Relaxed structures from a DFT study of CH3CCHC adsorbed on Co/Si-terminated CoSi2(110)

They can include metastable forms and reference structures, such as a clean host or a free molecule. Learned potentials proposed many of the starting structures, and made any amorphous part.

A slab (C4Co30H4Si60), relaxed in rev-vdW-DF2 with the first 54 atoms held:
98
Lattice="11.3475 0 0 -3.7825 10.6985 0 0 0 25" pbc="T T F"
Co 0 0 6
Si 6.935 0.446 6
Si 9.456 1.337 6
Co 5.043 1.783 6
Si 0.63 2.229 6
Si 3.152 3.12 6
Co -1.261 3.566 6
Si 5.674 4.012 6
Si 8.195 4.904 6
Co 3.783 5.349 6
Si -0.63 5.795 6
Si 1.891 6.687 6
Co -2.522 7.132 6
Si 4.413 7.578 6
Si 6.935 8.47 6
Co 2.522 8.915 6
Si -1.891 9.361 6
Si 0.63 10.253 6
Si 1.261 0.446 7.891
Co 8.195 0.892 7.891
Si 3.783 1.337 7.891
Si 6.304 2.229 7.891
Co 1.891 2.675 7.891
Si 8.826 3.12 7.891
Si 0 4.012 7.891
Co 6.935 4.458 7.891
Si 2.522 4.904 7.891
Si 5.043 5.795 7.891
Co 0.63 6.241 7.891
Si 7.565 6.687 7.891
Si -1.261 7.578 7.891
Co 5.674 8.024 7.891
Si 1.261 8.47 7.891
Si 3.782 9.361 7.891
Co -0.63 9.807 7.891
Si 6.304 10.253 7.891
Co 0 0 9.783
Si 6.935 0.446 9.783
Si 9.456 1.337 9.783
Co 5.043 1.783 9.783
Si 0.63 2.229 9.783
Si 3.152 3.12 9.783
Co -1.261 3.566 9.783
Si 5.674 4.012 9.783
Si 8.195 4.904 9.783
Co 3.783 5.349 9.783
Si -0.63 5.795 9.783
Si 1.891 6.687 9.783
Co -2.522 7.132 9.783
Si 4.413 7.578 9.783
Si 6.935 8.47 9.783
Co 2.522 8.915 9.783
Si -1.891 9.361 9.783
Si 0.63 10.253 9.783
Co 1.913 2.672 11.625
Co 0.621 6.247 11.618
Co -0.651 9.792 11.638
Si 1.256 0.441 11.682
Co 8.188 0.889 11.651
Si 3.781 1.32 11.679
Si 6.285 2.228 11.718
Si 8.839 3.116 11.703
Si 0.011 4.006 11.674
Co 6.936 4.453 11.68
Si 2.503 4.902 11.664
Si 5.038 5.781 11.724
Si 7.561 6.676 11.685
Si -1.28 7.564 11.688
Co 5.693 8.031 11.693
Si 1.258 8.473 11.691
Si 3.765 9.361 11.688
Si 6.303 10.268 11.662
Si 6.905 0.437 13.493
Si 9.495 1.338 13.511
Co 4.99 1.722 13.55
Si 0.681 2.192 13.531
Co -1.177 3.535 13.537
Co 3.665 5.356 13.523
Si -0.631 5.787 13.531
Si 4.317 7.565 13.452
Si -1.917 9.301 13.535
Co 7.568 10.684 13.535
Si 3.137 3.106 13.583
Si 5.626 4.005 13.573
Si 8.243 4.776 13.606
Si 1.79 6.689 13.568
Co 8.797 7.039 13.576
Co 2.483 8.919 13.578
Si 0.55 10.211 13.56
Si 6.833 8.537 13.708
C 7.227 6.98 14.642
C 6.894 4.566 14.981
C 6.545 5.975 15.26
H 7.235 2.603 15.864
H 5.709 6.189 15.945
C 7.042 3.64 16.177
H 6.123 3.644 16.788
H 7.876 3.97 16.818

A slab (C4Co30H4Si60), relaxed in rev-vdW-DF2 with the first 54 atoms held:
98
Lattice="11.3475 0 0 -3.7825 10.6985 0 0 0 25" pbc="T T F"
Co 0 0 6
Si 6.935 0.446 6
Si 9.456 1.337 6
Co 5.043 1.783 6
Si 0.63 2.229 6
Si 3.152 3.12 6
Co -1.261 3.566 6
Si 5.674 4.012 6
Si 8.195 4.904 6
Co 3.783 5.349 6
Si -0.63 5.795 6
Si 1.891 6.687 6
Co -2.522 7.132 6
Si 4.413 7.578 6
Si 6.935 8.47 6
Co 2.522 8.915 6
Si -1.891 9.361 6
Si 0.63 10.253 6
Si 1.261 0.446 7.891
Co 8.195 0.892 7.891
Si 3.783 1.337 7.891
Si 6.304 2.229 7.891
Co 1.891 2.675 7.891
Si 8.826 3.12 7.891
Si 0 4.012 7.891
Co 6.935 4.458 7.891
Si 2.522 4.904 7.891
Si 5.043 5.795 7.891
Co 0.63 6.241 7.891
Si 7.565 6.687 7.891
Si -1.261 7.578 7.891
Co 5.674 8.024 7.891
Si 1.261 8.47 7.891
Si 3.782 9.361 7.891
Co -0.63 9.807 7.891
Si 6.304 10.253 7.891
Co 0 0 9.783
Si 6.935 0.446 9.783
Si 9.456 1.337 9.783
Co 5.043 1.783 9.783
Si 0.63 2.229 9.783
Si 3.152 3.12 9.783
Co -1.261 3.566 9.783
Si 5.674 4.012 9.783
Si 8.195 4.904 9.783
Co 3.783 5.349 9.783
Si -0.63 5.795 9.783
Si 1.891 6.687 9.783
Co -2.522 7.132 9.783
Si 4.413 7.578 9.783
Si 6.935 8.47 9.783
Co 2.522 8.915 9.783
Si -1.891 9.361 9.783
Si 0.63 10.253 9.783
Si 1.163 8.488 11.522
Co 1.901 2.696 11.632
Co 6.941 4.437 11.648
Si 1.249 0.47 11.689
Co 8.134 0.775 11.729
Si 3.778 1.357 11.661
Si 6.308 2.222 11.657
Si 8.815 3.055 11.671
Si -0.012 4.029 11.697
Si 2.56 4.896 11.683
Si 5.054 5.794 11.675
Co 0.711 6.286 11.749
Si 7.543 6.691 11.677
Si -1.276 7.541 11.689
Co 5.653 8.048 11.667
Si 3.71 9.234 11.677
Co -0.631 9.828 11.725
Si 6.345 10.246 11.7
Co 2.216 8.17 13.448
Si -1.978 9.329 13.446
Si 9.48 1.3 13.486
Co 5.103 1.679 13.508
Si 0.688 2.228 13.516
Si 3.219 3.123 13.536
Co 10.058 3.483 13.543
Si 5.608 3.982 13.541
Si 8.199 4.843 13.516
Co 8.799 7.095 13.531
Co 0.016 0.013 13.584
Si 6.962 0.196 13.585
Co 3.785 5.458 13.56
Si -0.69 5.719 13.572
Si 6.941 8.464 13.564
Si 0.702 10.137 13.628
Si 4.565 7.743 13.748
Si 1.633 6.059 13.921
C 3.533 9.252 14.501
C 1.115 9.023 15.115
C 2.49 8.79 15.386
H -0.76 8.016 15.585
C 0.106 8.471 16.088
H 2.733 8.095 16.204
H 0.558 7.712 16.748
H -0.283 9.288 16.717

A slab (C4Co30H4Si60), relaxed in rev-vdW-DF2 with the first 54 atoms held:
98
Lattice="11.3475 0 0 -3.7825 10.6985 0 0 0 25" pbc="T T F"
Co 0 0 6
Si 6.935 0.446 6
Si 9.456 1.337 6
Co 5.043 1.783 6
Si 0.63 2.229 6
Si 3.152 3.12 6
Co -1.261 3.566 6
Si 5.674 4.012 6
Si 8.195 4.904 6
Co 3.783 5.349 6
Si -0.63 5.795 6
Si 1.891 6.687 6
Co -2.522 7.132 6
Si 4.413 7.578 6
Si 6.935 8.47 6
Co 2.522 8.915 6
Si -1.891 9.361 6
Si 0.63 10.253 6
Si 1.261 0.446 7.891
Co 8.195 0.892 7.891
Si 3.783 1.337 7.891
Si 6.304 2.229 7.891
Co 1.891 2.675 7.891
Si 8.826 3.12 7.891
Si 0 4.012 7.891
Co 6.935 4.458 7.891
Si 2.522 4.904 7.891
Si 5.043 5.795 7.891
Co 0.63 6.241 7.891
Si 7.565 6.687 7.891
Si -1.261 7.578 7.891
Co 5.674 8.024 7.891
Si 1.261 8.47 7.891
Si 3.782 9.361 7.891
Co -0.63 9.807 7.891
Si 6.304 10.253 7.891
Co 0 0 9.783
Si 6.935 0.446 9.783
Si 9.456 1.337 9.783
Co 5.043 1.783 9.783
Si 0.63 2.229 9.783
Si 3.152 3.12 9.783
Co -1.261 3.566 9.783
Si 5.674 4.012 9.783
Si 8.195 4.904 9.783
Co 3.783 5.349 9.783
Si -0.63 5.795 9.783
Si 1.891 6.687 9.783
Co -2.522 7.132 9.783
Si 4.413 7.578 9.783
Si 6.935 8.47 9.783
Co 2.522 8.915 9.783
Si -1.891 9.361 9.783
Si 0.63 10.253 9.783
Co 1.923 2.691 11.624
Co 0.588 6.253 11.618
Co -0.626 9.809 11.609
Si 1.266 0.454 11.692
Co 8.196 0.864 11.68
Si 3.787 1.335 11.68
Si 6.314 2.22 11.659
Si 8.838 3.095 11.666
Si 0.02 4.017 11.661
Co 6.956 4.473 11.743
Si 2.509 4.94 11.703
Si 5.009 5.784 11.684
Si 7.6 6.688 11.731
Si -1.295 7.593 11.723
Co 5.684 7.996 11.676
Si 1.264 8.474 11.692
Si 3.761 9.35 11.677
Si 6.329 10.262 11.681
Si 6.851 0.429 13.5
Si 9.529 1.362 13.493
Co 5.017 1.804 13.521
Si 0.693 2.246 13.534
Co -1.201 3.554 13.494
Si 4.392 7.642 13.506
Si 6.921 8.551 13.483
Si 0.6 10.253 13.547
Co 0.033 0.008 13.584
Si 3.126 3.18 13.556
Si 5.661 3.977 13.569
Si 8.293 4.857 13.637
Si -0.633 5.819 13.556
Si 1.759 6.679 13.556
Co 2.512 8.891 13.575
Si -1.807 9.403 13.552
Co 3.716 5.484 13.667
Co 8.766 7.233 13.663
C 5.357 5.509 14.603
C 7.785 5.954 15.067
C 6.359 6.247 15.193
H 6.089 7.073 15.878
H -1.694 5.835 16.206
C 8.603 6.128 16.334
H 8.587 7.176 16.682
H 8.17 5.511 17.142

A slab (C4Co30H4Si60), relaxed in rev-vdW-DF2 with the first 54 atoms held:
98
Lattice="11.3475 0 0 -3.7825 10.6985 0 0 0 25" pbc="T T F"
Co 0 0 6
Si 6.935 0.446 6
Si 9.456 1.337 6
Co 5.043 1.783 6
Si 0.63 2.229 6
Si 3.152 3.12 6
Co -1.261 3.566 6
Si 5.674 4.012 6
Si 8.195 4.904 6
Co 3.783 5.349 6
Si -0.63 5.795 6
Si 1.891 6.687 6
Co -2.522 7.132 6
Si 4.413 7.578 6
Si 6.935 8.47 6
Co 2.522 8.915 6
Si -1.891 9.361 6
Si 0.63 10.253 6
Si 1.261 0.446 7.891
Co 8.195 0.892 7.891
Si 3.783 1.337 7.891
Si 6.304 2.229 7.891
Co 1.891 2.675 7.891
Si 8.826 3.12 7.891
Si 0 4.012 7.891
Co 6.935 4.458 7.891
Si 2.522 4.904 7.891
Si 5.043 5.795 7.891
Co 0.63 6.241 7.891
Si 7.565 6.687 7.891
Si -1.261 7.578 7.891
Co 5.674 8.024 7.891
Si 1.261 8.47 7.891
Si 3.782 9.361 7.891
Co -0.63 9.807 7.891
Si 6.304 10.253 7.891
Co 0 0 9.783
Si 6.935 0.446 9.783
Si 9.456 1.337 9.783
Co 5.043 1.783 9.783
Si 0.63 2.229 9.783
Si 3.152 3.12 9.783
Co -1.261 3.566 9.783
Si 5.674 4.012 9.783
Si 8.195 4.904 9.783
Co 3.783 5.349 9.783
Si -0.63 5.795 9.783
Si 1.891 6.687 9.783
Co -2.522 7.132 9.783
Si 4.413 7.578 9.783
Si 6.935 8.47 9.783
Co 2.522 8.915 9.783
Si -1.891 9.361 9.783
Si 0.63 10.253 9.783
Co 8.199 0.901 11.606
Co 6.923 4.454 11.624
Co 0.629 6.238 11.645
Co 5.689 8.014 11.619
Co -0.643 9.794 11.65
Si 6.271 10.238 11.635
Si 1.232 0.407 11.711
Si 3.842 1.331 11.748
Si 6.309 2.228 11.687
Si 8.828 3.132 11.689
Si 0.004 4.009 11.687
Si 2.521 4.911 11.674
Si 5.043 5.794 11.677
Si 7.565 6.676 11.68
Si -1.274 7.577 11.723
Si 1.262 8.468 11.708
Si 3.793 9.361 11.676
Co 1.941 2.648 11.759
Si 0.497 2.171 13.441
Co 3.793 5.355 13.518
Si -0.639 5.798 13.514
Si 1.927 6.699 13.521
Co 8.781 7.07 13.548
Si 4.449 7.569 13.539
Co 2.587 8.919 13.534
Si 0.727 10.259 13.513
Co 7.379 10.675 13.5
Si 6.995 0.465 13.552
Si 9.352 1.371 13.576
Si 3.203 3.142 13.628
Co 10.061 3.584 13.566
Si 5.703 4.027 13.554
Si 8.131 4.868 13.552
Si 6.886 8.423 13.601
Si -2.036 9.331 13.585
Co 5.158 1.775 13.655
C -0.805 10.323 14.573
C 3.685 1.97 15.066
C 2.771 0.825 15.201
H 1.871 0.975 15.826
H 4.504 3.644 16.223
C 4.053 2.654 16.375
H 4.773 2.036 16.938
H 3.158 2.775 17.012

A slab (C4Co30H4Si60), relaxed in rev-vdW-DF2 with the first 54 atoms held:
98
Lattice="11.3475 0 0 -3.7825 10.6985 0 0 0 25" pbc="T T F"
Co 0 0 6
Si 6.935 0.446 6
Si 9.456 1.337 6
Co 5.043 1.783 6
Si 0.63 2.229 6
Si 3.152 3.12 6
Co -1.261 3.566 6
Si 5.674 4.012 6
Si 8.195 4.904 6
Co 3.783 5.349 6
Si -0.63 5.795 6
Si 1.891 6.687 6
Co -2.522 7.132 6
Si 4.413 7.578 6
Si 6.935 8.47 6
Co 2.522 8.915 6
Si -1.891 9.361 6
Si 0.63 10.253 6
Si 1.261 0.446 7.891
Co 8.195 0.892 7.891
Si 3.783 1.337 7.891
Si 6.304 2.229 7.891
Co 1.891 2.675 7.891
Si 8.826 3.12 7.891
Si 0 4.012 7.891
Co 6.935 4.458 7.891
Si 2.522 4.904 7.891
Si 5.043 5.795 7.891
Co 0.63 6.241 7.891
Si 7.565 6.687 7.891
Si -1.261 7.578 7.891
Co 5.674 8.024 7.891
Si 1.261 8.47 7.891
Si 3.782 9.361 7.891
Co -0.63 9.807 7.891
Si 6.304 10.253 7.891
Co 0 0 9.783
Si 6.935 0.446 9.783
Si 9.456 1.337 9.783
Co 5.043 1.783 9.783
Si 0.63 2.229 9.783
Si 3.152 3.12 9.783
Co -1.261 3.566 9.783
Si 5.674 4.012 9.783
Si 8.195 4.904 9.783
Co 3.783 5.349 9.783
Si -0.63 5.795 9.783
Si 1.891 6.687 9.783
Co -2.522 7.132 9.783
Si 4.413 7.578 9.783
Si 6.935 8.47 9.783
Co 2.522 8.915 9.783
Si -1.891 9.361 9.783
Si 0.63 10.253 9.783
Co 8.175 0.853 11.621
Co 6.928 4.451 11.618
Co 5.67 8.02 11.619
Si 1.271 0.457 11.677
Si 3.793 1.356 11.674
Si 6.305 2.218 11.682
Co 1.902 2.696 11.678
Si 8.808 3.09 11.684
Si -0.035 3.987 11.684
Si 2.543 4.909 11.672
Si 5.034 5.805 11.686
Co 0.644 6.226 11.722
Si 7.563 6.681 11.68
Si -1.271 7.571 11.676
Si 1.304 8.43 11.727
Si 3.733 9.347 11.729
Co -0.59 9.794 11.686
Si 6.327 10.261 11.696
Si -0.79 5.692 13.443
Co 5.058 1.795 13.538
Si 0.606 2.256 13.5
Si 3.225 3.197 13.521
Si 5.648 4.043 13.52
Co 8.806 7.122 13.533
Si -1.938 9.368 13.479
Si 0.744 10.298 13.471
Co 0.021 0.054 13.557
Si 6.979 0.434 13.601
Si 9.364 1.276 13.559
Co 10.023 3.503 13.569
Si 8.097 4.88 13.568
Co 3.744 5.436 13.597
Si 4.764 7.896 13.592
Si 7.003 8.527 13.589
Si 1.62 6.582 13.713
Co 2.506 8.848 13.772
C 3.458 7.095 14.548
C 1.344 7.715 15.233
C 2.71 7.81 15.564
H -0.716 8.289 15.618
C 0.23 8.115 16.146
H 3.149 8.292 16.443
H 0.486 9.024 16.715
H 0.049 7.298 16.866
